Relaxed surfaces of HfMnCrO7 (P-3)

Miller indices refer to the conventional cell with roughly a = 4.9 Å, c = 11.6 Å. A slab's termination, or an adsorbate's site, needn't be the most stable one. Unless it was free, the lattice is the bulk crystal's, which may come from another functional.

A (0001) slab (2 Cr, 2 Hf, 2 Mn and 14 O atoms, net moment 6 μB), relaxed in r2SCAN+rVV10+U:
20
Lattice="4.9357 0 0 -2.4679 4.2745 0 0 0 26.2971" pbc="T T F"
O 2.468 1.425 7.506
Cr 2.468 1.425 9.062
O 1.599 0.133 9.66
O 4.021 1.319 9.66
O 1.783 2.823 9.66
Hf 0 0 10.941
O 0.873 1.513 12.124
O -1.594 2.762 12.124
O 0.721 4.274 12.124
Mn 2.468 1.425 13.149
Mn 0 2.85 13.148
O 1.747 0.001 14.173
O 4.062 1.513 14.173
O 1.595 2.761 14.173
Hf 0 0 15.356
O 0.685 1.452 16.637
O -1.553 2.956 16.637
O 0.869 4.142 16.637
Cr 0 2.85 17.235
O 0 2.85 18.791

A (0001) slab (4 Cr, 4 Hf, 4 Mn and 28 O atoms, net moment 12 μB), relaxed in r2SCAN+rVV10+U with the first 22 atoms held:
40
Lattice="4.9357 0 0 -2.4679 4.2745 0 0 0 37.8838" pbc="T T F"
Mn 2.468 1.425 13.149
Mn 0 2.85 13.148
O 1.747 0.001 14.173
O 4.062 1.513 14.173
O 1.595 2.761 14.173
Hf 0 0 15.355
O 0.68 1.453 16.635
O -1.549 2.959 16.635
O 0.87 4.137 16.635
Cr 0 2.85 17.236
O 0 2.85 18.797
O 2.468 1.425 19.087
Cr 2.468 1.425 20.648
O 1.598 0.138 21.249
O 4.017 1.315 21.249
O 1.788 2.821 21.249
Hf 0 0 22.529
O 0.873 1.513 23.711
O -1.594 2.762 23.711
O 0.721 4.274 23.711
Mn 2.468 1.425 24.736
Mn 0 2.85 24.734
O 2.468 1.425 7.506
Cr 2.468 1.425 9.062
O 1.599 0.133 9.66
O 4.021 1.319 9.66
O 1.783 2.823 9.66
Hf 0 0 10.941
O 0.873 1.513 12.124
O -1.594 2.762 12.124
O 0.721 4.274 12.124
O 1.747 0.001 25.759
O 4.062 1.513 25.759
O 1.595 2.761 25.759
Hf 0 0 26.942
O 0.685 1.452 28.223
O -1.553 2.956 28.223
O 0.869 4.142 28.223
Cr 0 2.85 28.822
O 0 2.85 30.378
